Relaxed structures: Cmc21 WP2(010) on P4/mbm Hf3Si2(111)

4 cells of WP2(010) on 1 of Hf3Si2(111), with [201] along [01-1]; the film is strained by −0.6% and −3.2% in the plane and +1.0% along its normal. The learned potential PET-MAD placed the film on the substrate, for up to three pairs of terminations. DFT then relaxed up to 6 Å on each side of the interface, with the rest of the substrate held and the rest of the film rigid, and the same atoms of each slab alone.

The interface (24 Hf, 48 P, 16 Si and 24 W atoms), relaxed in r2SCAN+rVV10:
112
Lattice="7.8799 0 0 -1.6855 7.6975 0 0 0 43.2" pbc="T T F"
Si 7.42 2.057 7.542
Si 0.986 3.857 7.544
Hf 6.297 4.441 8.075
Si 4.191 6.14 8.21
Hf 3.378 3.604 8.891
Hf -1.389 7.473 8.889
Hf 5.4 1.077 8.995
Hf 1.513 6.04 8.994
Si 2.688 1.005 9.567
Hf 0.557 2.722 10.081
Si 5.704 3.322 10.455
Si -0.614 5.262 10.454
Hf 4.576 5.83 10.925
Si 2.469 7.522 11.157
Hf 6.481 1.124 11.93
Hf 3.604 2.448 11.906
Hf 1.699 4.972 11.928
Hf -0.211 7.5 11.906
Si 0.929 2.421 12.684
Hf 6.699 4.121 12.94
Si 4.035 4.689 13.383
Si 5.577 6.603 13.389
Hf 2.901 7.182 13.82
Si 2.487 1.169 14.095
Hf 0.04 6.325 14.847
Hf -0.198 1.159 14.857
Hf 4.811 2.471 14.856
Hf 1.929 3.789 14.852
Si -0.713 3.772 15.583
Hf 5.041 5.466 15.862
Si 5.586 0.253 16.29
Si 2.365 6.037 16.276
Hf 2.914 0.832 16.692
Si 0.817 2.533 17.14
Hf 5.984 2.502 17.717
Hf 3.181 3.746 17.76
Hf 0.278 5.201 17.796
Hf -1.633 7.66 17.772
Si 5.524 5.141 18.538
Hf 3.383 6.762 18.716
P 1.962 4.774 19.724
P 6.775 1.084 19.766
P 4.433 2.843 19.826
P -0.308 6.825 19.795
W 5.436 6.619 20.984
W 4.743 0.849 21.145
W 2.365 2.808 21.1
W -0.062 4.737 21.068
P 2.389 0.375 21.196
P -0.013 2.279 21.213
P 5.426 4.166 21.231
P 3.014 6.125 21.22
P -0.894 6.15 22.848
P 6.322 0.352 22.868
P 3.91 2.31 22.908
P 1.499 4.209 22.869
W 0.814 0.888 23.076
W 6.312 2.826 23.089
W 3.906 4.744 23.079
W 1.509 6.67 23.079
P 2.931 1.079 24.348
P 0.546 3.002 24.344
P 6.028 4.94 24.331
P 3.639 6.853 24.335
P 0.193 0.144 25.407
P 5.681 2.068 25.407
P 3.29 3.993 25.407
P 0.898 5.917 25.407
W 3.567 1.857 26.631
W 1.175 3.781 26.631
W -1.216 5.706 26.631
W 4.273 7.63 26.631
P 1.185 1.335 26.886
P 6.674 3.26 26.886
P 4.282 5.184 26.886
P 1.891 7.109 26.886
P 5.124 1.337 28.478
P 2.733 3.261 28.478
P 0.342 5.186 28.478
P 5.83 7.11 28.478
W -0.374 1.859 28.732
W 5.114 3.783 28.732
W 2.723 5.708 28.732
W 0.331 7.632 28.732
P 4.129 0.146 29.957
P 1.738 2.07 29.957
P -0.654 3.995 29.957
P 4.835 5.919 29.957
P 6.863 1.07 31.024
P 4.471 2.994 31.024
P 2.08 4.918 31.024
P -0.311 6.843 31.024
W 4.757 0.901 32.288
W 2.366 2.826 32.288
W -0.025 4.75 32.288
W 5.463 6.675 32.288
P 2.372 0.383 32.447
P -0.019 2.308 32.447
P 5.469 4.232 32.447
P 3.078 6.156 32.447
W 0.825 0.91 34.218
W 6.313 2.835 34.218
W 3.922 4.759 34.218
W 1.531 6.683 34.218
P 6.299 0.365 34.257
P 3.907 2.29 34.257
P 1.516 4.214 34.257
P -0.875 6.138 34.257
P 2.84 0.966 35.666
P 0.449 2.89 35.666
P 5.938 4.815 35.666
P 3.546 6.739 35.666

The slab of P4/mbm Hf3Si2(111) alone (24 Hf and 16 Si atoms), relaxed in r2SCAN+rVV10:
40
Lattice="7.8799 0 0 -1.6855 7.6975 0 0 0 25.6" pbc="T T F"
Si 7.42 2.057 7.257
Si 0.986 3.857 7.259
Hf 6.297 4.441 7.791
Si 4.191 6.14 7.925
Hf 3.378 3.604 8.607
Hf -1.389 7.473 8.605
Hf 5.4 1.077 8.711
Hf 1.513 6.04 8.709
Si 2.688 1.005 9.283
Hf 0.557 2.722 9.796
Si 5.704 3.322 10.171
Si -0.614 5.262 10.169
Hf 4.576 5.83 10.641
Si 2.469 7.522 10.872
Hf 6.481 1.124 11.646
Hf 3.604 2.448 11.621
Hf 1.699 4.972 11.644
Hf -0.211 7.5 11.621
Si 0.929 2.421 12.4
Hf 6.699 4.121 12.656
Si 4.031 4.685 13.091
Si 5.577 6.605 13.092
Hf 2.891 7.183 13.515
Si 2.497 1.16 13.808
Hf 4.822 2.457 14.548
Hf 0.043 6.309 14.547
Hf -0.172 1.141 14.591
Hf 1.944 3.772 14.591
Si -0.708 3.739 15.297
Hf 5.054 5.442 15.551
Si 5.611 0.232 15.985
Si 2.385 6.015 15.986
Hf 2.93 0.81 16.421
Si 0.81 2.518 16.948
Hf 5.96 2.475 17.389
Hf 0.269 5.192 17.387
Hf 3.186 3.809 17.464
Hf -1.63 7.62 17.467
Si 5.535 5.056 18.284
Hf 3.451 6.734 18.288

The strained slab of Cmc21 WP2(010) alone (48 P and 24 W atoms), relaxed in r2SCAN+rVV10:
72
Lattice="7.8799 0 0 -1.6855 7.6975 0 0 0 30.24" pbc="T T F"
P 6.829 1.039 7.144
P 4.438 2.964 7.144
P 2.047 4.888 7.144
P -0.345 6.812 7.144
W 4.788 0.95 8.528
W 2.396 2.874 8.528
W 0.005 4.798 8.528
W 5.494 6.723 8.528
P 2.368 0.39 8.637
P -0.023 2.314 8.637
P 5.465 4.239 8.637
P 3.074 6.163 8.637
P 6.31 0.395 10.325
P 3.919 2.319 10.325
P 1.528 4.243 10.325
P -0.864 6.168 10.325
W 0.822 0.919 10.526
W 6.311 2.844 10.526
W 3.92 4.768 10.526
W 1.528 6.693 10.526
P 2.944 1.106 11.783
P 0.553 3.03 11.783
P 6.041 4.954 11.783
P 3.65 6.879 11.783
P 0.208 0.175 12.846
P 5.697 2.099 12.846
P 3.305 4.023 12.846
P 0.914 5.948 12.846
W 3.582 1.888 14.07
W 1.191 3.812 14.07
W -1.2 5.737 14.07
W 4.288 7.661 14.07
P 1.201 1.366 14.325
P 6.689 3.291 14.325
P 4.298 5.215 14.325
P 1.907 7.139 14.325
P 5.14 1.368 15.917
P 2.748 3.292 15.917
P 0.357 5.216 15.917
P 5.846 7.141 15.917
W -0.359 1.89 16.171
W 5.13 3.814 16.171
W 2.738 5.739 16.171
W 0.347 7.663 16.171
P 4.144 0.177 17.396
P 1.753 2.101 17.396
P -0.638 4.026 17.396
P 4.85 5.95 17.396
P 6.878 1.101 18.462
P 4.487 3.025 18.462
P 2.095 4.949 18.462
P -0.296 6.874 18.462
W 4.773 0.932 19.727
W 2.381 2.857 19.727
W -0.01 4.781 19.727
W 5.479 6.705 19.727
P 2.388 0.414 19.886
P -0.004 2.339 19.886
P 5.485 4.263 19.886
P 3.093 6.187 19.886
P 6.314 0.396 21.696
W 0.841 0.941 21.657
P 3.923 2.321 21.696
W 6.329 2.865 21.657
P 1.531 4.245 21.696
W 3.938 4.79 21.657
P -0.86 6.169 21.696
W 1.546 6.714 21.657
P 2.856 0.997 23.105
P 0.464 2.921 23.105
P 5.953 4.846 23.105
P 3.562 6.77 23.105

The interface (24 Hf, 48 P, 16 Si and 24 W atoms), relaxed in r2SCAN+rVV10:
112
Lattice="7.8799 0 0 -1.6855 7.6975 0 0 0 43.2" pbc="T T F"
Si -0.419 2.091 7.552
Hf 6.304 4.412 7.983
Si 4.144 6.091 8.085
Hf -1.397 7.473 8.766
Hf 5.386 1.054 8.898
Hf 3.405 3.594 8.861
Hf 1.518 6.068 8.946
Si 2.675 1.007 9.465
Hf 0.555 2.746 9.95
Si -0.617 5.259 10.335
Si 5.695 3.321 10.372
Hf 4.58 5.828 10.813
Si 2.47 7.525 11.066
Hf 6.485 1.121 11.83
Hf 3.608 2.446 11.815
Hf 1.702 4.972 11.815
Hf -0.214 7.496 11.799
Si 0.93 2.417 12.571
Hf 6.706 4.119 12.841
Si 4.016 4.711 13.289
Si 5.549 6.615 13.289
Hf 2.889 7.181 13.751
Si 2.47 1.171 13.954
Hf 4.815 2.482 14.742
Hf -0.206 1.157 14.752
Hf 1.927 3.787 14.751
Hf 0.019 6.317 14.751
Si -0.741 3.78 15.492
Hf 5.014 5.47 15.794
Si 5.567 0.275 16.206
Si 2.321 6.027 16.21
Hf 2.874 0.838 16.51
Si 0.771 2.544 16.995
Hf 5.974 2.539 17.67
Hf 3.135 3.735 17.741
Hf -1.649 7.694 17.741
Hf 0.217 5.157 17.752
Si 5.428 5.188 18.479
Hf 3.257 6.847 18.649
Si 2.945 1.173 19.03
P 6.726 1.089 19.743
P 1.925 4.768 19.702
P -0.391 6.75 19.793
P 4.518 2.953 19.866
W 2.366 2.735 21.041
W 5.39 6.62 20.987
W 4.675 0.832 21.12
W -0.069 4.705 21.094
P -0.066 2.265 21.21
P 2.978 6.082 21.213
P 2.303 0.301 21.258
P 5.455 4.205 21.284
P 6.274 0.32 22.859
P 3.859 2.29 22.89
P 1.474 4.176 22.872
P -0.931 6.121 22.866
W 0.766 0.86 23.08
W 6.274 2.789 23.101
W 3.866 4.727 23.086
W 1.471 6.631 23.098
P 2.89 1.051 24.347
P 0.511 2.974 24.347
P 5.989 4.905 24.346
P 3.602 6.827 24.34
P 0.146 0.114 25.412
P 5.635 2.039 25.412
P 3.243 3.963 25.412
P 0.852 5.887 25.412
W 3.52 1.827 26.636
W 1.129 3.752 26.636
W 6.618 5.676 26.636
W 4.226 7.6 26.636
P 1.139 1.306 26.891
P 6.627 3.23 26.891
P 4.236 5.155 26.891
P 1.845 7.079 26.891
P 5.078 1.307 28.483
P 2.687 3.232 28.483
P 0.295 5.156 28.483
P 5.784 7.08 28.483
W 7.459 1.83 28.738
W 5.068 3.754 28.738
W 2.676 5.678 28.738
W 0.285 7.603 28.738
P 4.083 0.116 29.962
P 1.691 2.041 29.962
P -0.7 3.965 29.962
P 4.788 5.889 29.962
P 6.816 1.04 31.029
P 4.425 2.965 31.029
P 2.033 4.889 31.029
P -0.358 6.813 31.029
W 4.711 0.872 32.293
W 2.32 2.796 32.293
W -0.072 4.721 32.293
W 5.417 6.645 32.293
P 2.326 0.354 32.453
P -0.066 2.278 32.453
P 5.423 4.203 32.453
P 3.031 6.127 32.453
W 0.779 0.881 34.223
W 6.267 2.805 34.223
W 3.876 4.729 34.223
W 1.484 6.654 34.223
P 6.252 0.336 34.262
P 3.861 2.26 34.262
P 1.47 4.185 34.262
P -0.922 6.109 34.262
P 2.794 0.937 35.671
P 0.402 2.861 35.671
P 5.891 4.785 35.671
P 3.5 6.71 35.671

The slab of P4/mbm Hf3Si2(111) alone (24 Hf and 16 Si atoms), relaxed in r2SCAN+rVV10:
40
Lattice="7.8799 0 0 -1.6855 7.6975 0 0 0 25.6" pbc="T T F"
Si -0.419 2.091 7.065
Hf 6.304 4.412 7.497
Si 4.144 6.091 7.599
Hf -1.397 7.473 8.28
Hf 5.386 1.054 8.412
Hf 3.405 3.594 8.375
Hf 1.518 6.068 8.46
Si 2.675 1.007 8.979
Hf 0.555 2.746 9.463
Si -0.617 5.259 9.849
Si 5.695 3.321 9.886
Hf 4.58 5.828 10.327
Si 2.47 7.525 10.579
Hf 6.485 1.121 11.344
Hf 3.608 2.446 11.328
Hf 1.702 4.972 11.329
Hf -0.214 7.496 11.313
Si 0.93 2.417 12.085
Hf 6.706 4.119 12.354
Si 4.016 4.711 12.802
Si 5.549 6.615 12.802
Hf 2.883 7.191 13.236
Si 2.475 1.178 13.506
Hf -0.19 1.15 14.284
Hf 4.806 2.476 14.254
Hf 1.933 3.787 14.275
Hf 0.028 6.322 14.274
Si -0.732 3.756 14.996
Hf 5.052 5.462 15.261
Si 5.588 0.267 15.709
Si 2.376 6.028 15.714
Hf 2.892 0.812 16.119
Si 0.773 2.553 16.606
Hf 0.238 5.195 17.106
Hf 5.955 2.534 17.179
Hf 3.167 3.785 17.223
Hf -1.629 7.657 17.189
Si 5.52 5.169 17.998
Hf 3.328 6.797 18.068
Si 3.923 1.442 18.52

The interface (24 Hf, 48 P, 16 Si and 24 W atoms), relaxed in r2SCAN+rVV10:
112
Lattice="7.8799 0 0 -1.6855 7.6975 0 0 0 40.96" pbc="T T F"
Hf 0.069 3.117 6.642
Si 5.822 4.824 6.693
Hf 5.115 2.27 7.463
Hf 3.168 4.687 7.54
Hf 0.28 6.061 7.472
Hf 5.385 7.446 7.536
Si 2.65 7.378 8.004
Hf 2.213 1.395 8.514
Si 7.394 1.976 8.981
Si 1.06 3.897 8.983
Hf 6.258 4.475 9.425
Si 4.145 6.175 9.653
Hf 5.294 1.089 10.402
Hf 3.39 3.612 10.412
Hf 1.479 6.141 10.403
Hf -1.392 7.46 10.409
Si 2.618 1.064 11.151
Hf 0.513 2.758 11.455
Si 5.702 3.354 11.887
Si -0.645 5.259 11.887
Hf 4.552 5.848 12.337
Si 2.452 7.514 12.503
Hf 6.533 1.119 13.247
Hf -0.196 7.495 13.323
Hf 3.582 2.452 13.35
Hf 1.663 5.005 13.523
Si 0.905 2.4 14.143
Hf 6.665 4.087 14.42
Si 4.033 4.682 14.802
Si 5.606 6.603 14.773
Hf 3.015 7.497 14.991
Si 2.424 1.103 15.55
Hf 7.516 1.102 16.295
Hf 4.712 2.386 16.442
Si 2.445 5.589 16.357
Hf -0.032 6.282 16.37
Hf 1.645 3.325 16.726
Si 6.975 3.788 17.099
Hf 4.925 5.481 17.286
Si 3.109 7.607 17.642
P -1.125 7.439 18.4
P 6.194 1.69 18.55
P 3.634 3.43 18.454
P 1.272 5.413 18.515
W 4.058 1.414 19.729
W -0.823 5.301 19.693
W 1.637 3.384 19.826
W 4.683 7.228 19.763
P 1.624 0.958 19.854
P 4.674 4.787 19.907
P 2.304 6.679 19.934
P 7.167 2.896 19.971
P 6.288 6.702 21.532
P 5.558 0.964 21.563
P 3.189 2.864 21.584
P 0.769 4.82 21.568
W 0.092 1.465 21.771
W 5.567 3.407 21.774
W 3.179 5.328 21.787
W 0.78 7.254 21.761
P 2.204 1.657 23.034
P -0.192 3.588 23.032
P 5.309 5.516 23.023
P 2.902 7.44 23.032
P 7.34 0.725 24.096
P 4.949 2.649 24.096
P 2.558 4.574 24.096
P 0.166 6.498 24.096
W 5.226 0.513 25.32
W 2.835 2.438 25.32
W 0.443 4.362 25.32
W 5.932 6.287 25.32
P 0.453 1.917 25.575
P 5.942 3.841 25.575
P 3.55 5.765 25.575
P 1.159 7.69 25.575
P 4.392 1.918 27.167
P 2.001 3.842 27.167
P -0.39 5.766 27.167
P 5.098 7.691 27.167
W 1.285 0.516 27.422
W 6.773 2.44 27.422
W 4.382 4.364 27.422
W 1.991 6.289 27.422
P 3.397 0.727 28.646
P 1.005 2.651 28.646
P 6.494 4.576 28.646
P 4.103 6.5 28.646
P 6.13 1.651 29.713
P 3.739 3.575 29.713
P 1.348 5.499 29.713
P -1.044 7.424 29.713
W 4.025 1.482 30.977
W 1.634 3.407 30.977
W -0.757 5.331 30.977
W 4.731 7.255 30.977
P 1.64 0.964 31.137
P 7.128 2.889 31.137
P 4.737 4.813 31.137
P 2.346 6.737 31.137
P 5.566 0.946 32.946
W 0.093 1.491 32.907
P 3.175 2.871 32.946
W 5.581 3.416 32.907
P 0.784 4.795 32.946
W 3.19 5.34 32.907
P 6.272 6.719 32.946
W 0.799 7.264 32.907
P 2.108 1.547 34.355
P -0.283 3.471 34.355
P 5.205 5.396 34.355
P 2.814 7.32 34.355

The slab of P4/mbm Hf3Si2(111) alone (24 Hf and 16 Si atoms), relaxed in r2SCAN+rVV10:
40
Lattice="7.8799 0 0 -1.6855 7.6975 0 0 0 25.6" pbc="T T F"
Hf 0.069 3.117 7.255
Si 5.822 4.824 7.306
Hf 5.115 2.27 8.075
Hf 0.28 6.061 8.085
Hf 5.385 7.446 8.149
Hf 3.168 4.687 8.153
Si 2.65 7.378 8.617
Hf 2.213 1.395 9.127
Si 7.394 1.976 9.593
Si 1.06 3.897 9.596
Hf 6.258 4.475 10.037
Si 4.145 6.175 10.266
Hf 5.294 1.089 11.015
Hf 3.39 3.612 11.024
Hf 1.479 6.141 11.016
Hf -1.392 7.46 11.022
Si 2.618 1.064 11.763
Hf 0.513 2.758 12.068
Si 5.702 3.354 12.5
Si -0.645 5.259 12.5
Hf 4.552 5.848 12.95
Si 2.466 7.527 13.194
Hf 6.481 1.129 13.954
Hf 3.618 2.432 13.965
Hf 1.694 4.973 13.954
Hf -0.19 7.492 13.964
Si 0.951 2.405 14.715
Hf 6.73 4.096 14.959
Si 4.025 4.679 15.416
Si 5.582 6.613 15.415
Hf 2.871 7.202 15.8
Si 2.439 1.208 16.31
Hf 7.612 1.143 16.892
Hf 4.854 2.419 16.924
Hf 1.923 3.866 16.892
Hf 0.086 6.287 16.923
Si -0.731 3.759 17.711
Hf 5.049 5.449 17.771
Si 5.614 0.131 18.34
Si 2.486 6.034 18.34
